Relaxed surfaces of HgS39Mg38 (P4)

Miller indices refer to the conventional cell with roughly a = 11.7 Å, c = 10.4 Å. A slab's termination, or an adsorbate's site, needn't be the most stable one. Unless it was free, the lattice is the bulk crystal's, which may come from another functional.

A (120) slab (2 Hg, 76 Mg and 78 S atoms), relaxed in r2SCAN with the first 78 atoms held:
156
Lattice="10.3896 0 0 0 26.123 0 0 0 22.5354" pbc="T T F"
Mg 2.671 20.907 9.622
Mg 2.704 5.209 9.839
Mg 0.118 7.899 9.832
S 2.726 7.886 9.822
Mg 0.118 13.007 9.824
S 2.726 12.997 9.837
S 0.177 20.895 9.787
S 5.234 20.903 9.84
S 0.12 -0.001 9.879
Mg 2.704 0.016 9.934
S 5.313 -0.002 9.913
Mg 0.113 2.612 9.886
S 2.723 2.612 9.886
Mg 5.318 2.612 9.886
S 7.904 2.612 9.886
S 0.12 5.225 9.893
S 5.313 5.227 9.86
Mg 7.923 5.229 9.876
Mg 5.317 7.84 9.88
S 7.898 7.848 9.874
S 5.234 10.445 9.933
Mg 8.014 10.448 9.851
S 7.898 13.049 9.875
Mg 5.317 13.055 9.883
S 0.132 15.674 9.886
Mg 2.7 15.674 9.886
S 5.299 15.674 9.886
Mg 7.927 15.674 9.886
Mg 0.118 18.34 9.949
Mg 5.317 18.293 9.89
S 7.898 18.299 9.897
S 2.726 18.351 9.936
Mg 8.014 20.9 9.922
Mg 0.118 23.448 9.941
Mg 5.317 23.508 9.893
S 7.898 23.5 9.899
Mg 7.923 26.119 9.897
S 0.177 10.453 9.985
S 2.726 23.461 9.951
Mg 2.671 10.441 10.151
S 2.74 5.249 12.385
Mg 5.337 5.236 12.443
Mg 0.096 0.005 12.507
S 7.892 0 12.509
S 2.74 0.114 12.523
Mg 5.337 0.056 12.511
S 0.12 2.605 12.499
S 5.313 2.639 12.501
Mg 7.923 2.623 12.503
Mg 2.704 2.66 12.483
Mg 0.096 5.233 12.494
S 7.892 5.235 12.498
S 0.132 7.837 12.499
Mg 2.7 7.837 12.499
S 5.299 7.837 12.499
Mg 7.927 7.837 12.499
Mg 0.096 10.441 12.504
S 7.892 10.439 12.499
Mg 2.704 13.014 12.514
S 5.313 13.035 12.496
S 0.12 13.068 12.498
Mg 7.923 13.051 12.494
S 2.74 15.56 12.474
Mg 5.337 15.618 12.487
Mg 0.096 15.669 12.49
S 7.892 15.673 12.488
Mg 2.671 18.022 12.49
S 0.177 18.187 12.503
S 5.234 18.239 12.494
Mg 8.014 18.321 12.497
Hg 5.52 20.898 12.499
S 8.057 20.898 12.499
Mg 8.014 23.475 12.5
S 0.177 23.61 12.495
S 5.234 23.557 12.503
Mg 2.671 23.775 12.507
S 2.74 10.425 12.613
Mg 5.337 10.437 12.555
S 5.106 7.921 7.128
S 5.099 12.979 7.135
S 2.733 20.917 7.08
S 5.342 2.546 7.222
S 0.101 2.6 7.218
S 2.79 5.046 7.201
S 7.857 5.26 7.218
S 0.226 7.639 7.188
Hg 5.515 10.45 7.164
S 0.23 13.262 7.179
S 7.852 15.636 7.24
S 0.103 18.283 7.212
S 5.34 18.342 7.229
S 7.904 20.922 7.223
S 0.133 23.525 7.222
S 5.303 23.52 7.235
S 7.916 26.1 7.241
S 8.047 10.45 7.25
S 2.794 15.855 7.251
Mg 5.344 20.926 7.328
S 2.718 26.099 7.263
Mg 2.723 2.521 7.399
Mg 7.914 2.593 7.389
Mg 5.343 5.111 7.367
Mg 0.086 5.173 7.38
Mg 2.662 7.47 7.378
Mg 8.149 7.916 7.365
Mg 8.155 12.983 7.369
Mg 2.66 13.428 7.395
Mg 0.088 15.73 7.388
Mg 5.343 15.782 7.391
Mg 7.921 18.303 7.399
Mg 2.712 18.365 7.391
Mg 0.096 20.914 7.351
Mg 2.707 23.531 7.399
Mg 7.927 23.512 7.402
Mg 0.108 26.099 7.397
Mg 5.332 26.099 7.414
Mg 2.723 5.237 14.937
Mg 7.93 -0.002 15.007
Mg 2.701 0.05 15.021
Mg 0.118 2.605 15.004
Mg 5.315 2.633 14.999
Mg 7.905 5.229 14.994
Mg 0.117 7.836 14.994
Mg 5.316 7.826 14.995
Mg 7.915 10.447 15.005
Mg 0.114 13.075 14.998
Mg 5.318 13.057 15
Mg 2.7 15.63 14.997
Mg 7.929 15.676 14.99
Mg 5.322 18.281 14.976
Mg 0.125 18.387 14.967
Mg 8.11 20.895 14.988
Mg 0.125 23.4 14.965
Mg 5.322 23.512 14.982
S 2.72 2.648 15.147
S 0.123 5.216 15.126
S 5.311 5.228 15.139
Mg 2.713 10.435 15.081
S 2.72 18.33 15.05
S 7.901 18.312 15.118
S 2.717 23.464 15.064
S 7.904 23.484 15.123
S 0.13 0.006 15.199
S 5.303 0.001 15.183
S 7.907 2.614 15.157
S 2.712 7.818 15.169
S 7.916 7.826 15.156
S 5.325 10.438 15.21
S 0.109 10.45 15.183
S 2.723 13.047 15.183
S 7.905 13.071 15.15
S 0.129 15.677 15.187
S 5.302 15.681 15.163
S 5.198 20.898 15.227
Mg 2.649 20.895 15.349
S 0.177 20.896 15.619

A (001) slab (1 Hg, 38 Mg and 39 S atoms), relaxed in r2SCAN with the first 39 atoms held:
78
Lattice="11.6825 0 0 0 11.6825 0 0 0 22.2812" pbc="T T F"
Mg 9.106 1.279 9.735
Mg 1.279 2.577 9.735
Mg 10.404 9.106 9.735
Mg 2.577 10.404 9.735
Mg 5.841 0 9.764
S 3.425 1.153 9.79
S 6.897 2.366 9.804
S 10.53 3.425 9.79
Mg 4.637 3.54 9.768
Mg 8.142 4.637 9.768
S 2.366 4.786 9.804
Mg 0 5.841 9.764
S 5.841 5.841 9.787
S 9.317 6.897 9.804
Mg 3.54 7.045 9.768
Mg 7.045 8.142 9.768
S 1.153 8.258 9.79
S 4.786 9.317 9.804
S 8.258 10.53 9.79
S 9.302 1.185 12.298
S 1.185 2.38 12.298
S 10.498 9.302 12.298
S 2.38 10.498 12.298
S 5.841 0 12.363
Mg 3.497 1.169 12.381
Mg 6.954 2.351 12.401
S 4.648 3.515 12.377
Mg 10.514 3.497 12.381
S 8.168 4.648 12.377
Mg 2.351 4.728 12.401
S 0 5.841 12.363
Mg 5.841 5.841 12.382
S 3.515 7.034 12.377
Mg 9.332 6.954 12.401
Mg 1.169 8.185 12.381
S 7.034 8.168 12.377
Mg 4.728 9.332 12.401
Mg 8.185 10.514 12.381
Hg 0 0 12.585
S 5.841 0 7.186
S 9.215 1.246 7.226
Mg 6.981 2.338 7.249
S 1.246 2.467 7.226
S 4.69 3.502 7.161
Mg 2.338 4.702 7.249
S 8.18 4.69 7.161
S 0 5.841 7.186
S 3.502 6.992 7.161
Mg 9.345 6.981 7.249
S 6.992 8.18 7.161
S 10.437 9.215 7.226
Mg 4.702 9.345 7.249
S 2.467 10.437 7.226
Mg 3.395 1.115 7.251
Mg 10.567 3.395 7.251
Mg 5.841 5.841 7.266
Mg 1.115 8.288 7.251
Mg 8.288 10.567 7.251
Mg 5.841 0 14.845
Mg 0 5.841 14.845
Mg 9.322 1.174 14.853
Mg 1.174 2.361 14.853
Mg 4.661 3.516 14.855
Mg 8.167 4.661 14.855
Mg 3.516 7.022 14.855
Mg 7.022 8.167 14.855
Mg 10.508 9.322 14.853
Mg 2.361 10.508 14.853
S 3.478 1.167 15.011
S 6.997 2.323 15.045
S 10.515 3.478 15.011
S 2.323 4.685 15.045
S 5.841 5.841 15.049
S 9.359 6.997 15.045
S 1.167 8.205 15.011
S 4.685 9.359 15.045
S 8.205 10.515 15.011
S 0 0 15.246

A (110) slab (2 Hg, 76 Mg and 78 S atoms), relaxed in r2SCAN with the first 66 atoms held:
156
Lattice="10.3896 0 0 0 16.5216 0 0 0 30.0656" pbc="T T F"
Mg 5.317 6.614 12.122
S 7.898 6.617 12.131
Mg 0.096 14.86 12.119
S 7.892 14.86 12.114
Mg 0.118 6.64 12.193
S 2.726 6.654 12.184
S 2.74 14.81 12.217
Mg 5.337 14.841 12.166
Mg 2.671 9.179 12.694
S 0.177 9.115 12.847
S 0.12 0.833 12.944
Mg 2.704 0.776 12.942
S 5.313 0.801 12.932
Mg 7.923 0.817 12.935
S 5.234 9.106 12.9
Mg 8.014 9.077 12.976
S 2.74 3.204 13.71
Mg 5.337 3.255 13.74
Mg 0.096 3.302 13.759
S 7.892 3.307 13.759
Mg 0.118 11.489 13.8
S 2.726 11.498 13.814
Mg 5.317 11.56 13.774
S 7.898 11.551 13.777
Mg 2.671 5.534 14.503
S 0.177 5.687 14.567
S 5.234 5.74 14.575
Mg 8.014 5.816 14.605
S 0.12 14.045 14.588
Mg 2.704 14.043 14.645
S 5.313 14.033 14.619
Mg 7.923 14.036 14.604
Mg 0.113 0 15.421
S 2.723 0 15.421
Mg 5.318 0 15.421
S 7.904 0 15.421
Hg 5.52 8.261 15.421
S 8.057 8.261 15.421
Mg 2.704 2.478 16.197
S 5.313 2.489 16.222
Mg 7.923 2.486 16.238
Mg 8.014 10.705 16.237
S 0.12 2.477 16.254
S 0.177 10.834 16.275
S 5.234 10.782 16.266
Mg 2.671 10.987 16.339
Mg 0.118 5.033 17.041
S 2.726 5.024 17.027
Mg 5.317 4.962 17.067
S 7.898 4.971 17.065
Mg 0.096 13.219 17.083
S 7.892 13.214 17.083
S 2.74 13.318 17.132
Mg 5.337 13.267 17.102
S 5.234 7.415 17.942
Mg 8.014 7.445 17.865
S 0.12 15.689 17.897
Mg 2.704 15.746 17.899
S 5.313 15.72 17.91
Mg 7.923 15.704 17.907
S 0.177 7.407 17.994
Mg 2.671 7.343 18.147
S 2.74 1.711 18.625
Mg 0.118 9.881 18.649
Mg 5.337 1.681 18.676
S 2.726 9.867 18.658
Hg 5.986 1.404 6.902
S 4.579 3.246 6.967
S 2.71 8.538 7.012
S 7.964 0.221 7.052
S 7.901 8.501 7.056
Mg 0.098 8.624 7.343
Mg 5.317 8.63 7.329
S 0.307 2.646 7.957
Mg 2.709 10.821 8.042
S 0.108 10.937 8.006
S 5.317 10.952 7.965
Mg 7.909 10.776 8.131
Mg 8.392 2.423 8.165
Mg 2.618 2.83 8.242
S 7.856 4.836 8.733
Mg 5.281 4.908 8.844
S 7.907 13.228 8.814
S 2.718 13.266 8.779
Mg 0.116 4.897 8.981
S 2.693 5.134 8.96
Mg 0.104 13.256 9.011
Mg 5.327 13.258 8.993
Mg 7.902 7.437 9.38
Mg 2.701 7.562 9.353
Mg 7.903 15.701 9.411
S 0.079 7.409 9.51
S 5.327 7.419 9.512
S 5.255 15.707 9.613
S 0.162 15.678 9.666
Mg 2.704 15.559 9.815
Mg 0.188 1.608 10.378
S 2.802 1.596 10.385
S 2.736 9.941 10.385
Mg 5.336 9.987 10.407
S 7.887 1.631 10.465
S 7.884 9.9 10.513
Mg 0.083 9.965 10.471
Mg 5.339 1.511 10.605
S 5.302 4.067 11.229
Mg 7.903 4.164 11.247
Mg 2.708 12.41 11.247
S 0.114 4.114 11.332
Mg 2.704 4.221 11.304
S 5.293 12.387 11.349
Mg 7.915 12.424 11.27
S 0.135 12.389 11.365
S 7.916 1.672 18.646
S 7.895 9.907 18.649
Mg 0.125 1.641 18.722
Mg 5.312 9.886 18.751
Mg 7.922 4.12 19.53
S 0.133 4.157 19.481
S 5.308 4.181 19.501
S 0.125 12.434 19.517
S 5.308 12.426 19.511
Mg 7.915 12.364 19.534
Mg 2.715 4.104 19.553
Mg 2.713 12.382 19.566
Mg 0.113 6.654 20.526
S 7.891 6.652 20.464
S 2.719 14.931 20.467
S 7.912 14.917 20.459
S 2.742 6.637 20.564
Mg 0.121 14.887 20.584
Mg 5.315 14.905 20.58
Mg 5.325 6.623 20.668
Mg 2.729 0.905 20.985
Mg 7.913 0.899 20.995
Mg 2.701 9.168 21.049
Mg 7.926 9.158 21.011
S 0.126 0.858 21.187
S 5.32 0.871 21.18
S 0.119 9.141 21.214
S 5.313 9.123 21.232
Mg 0.119 3.321 21.848
Mg 5.322 3.309 21.866
Mg 0.113 11.586 21.872
Mg 5.32 11.593 21.879
S 2.718 3.158 22.014
S 7.919 3.171 21.99
S 2.723 11.45 22.009
S 7.906 11.441 22.002
Mg 7.913 13.754 22.65
Mg 2.705 5.446 22.718
Mg 7.93 5.476 22.656
Mg 2.716 13.767 22.658
S 0.116 5.591 22.918
S 0.119 13.858 22.942
S 5.316 13.868 22.936
S 5.325 5.556 22.981
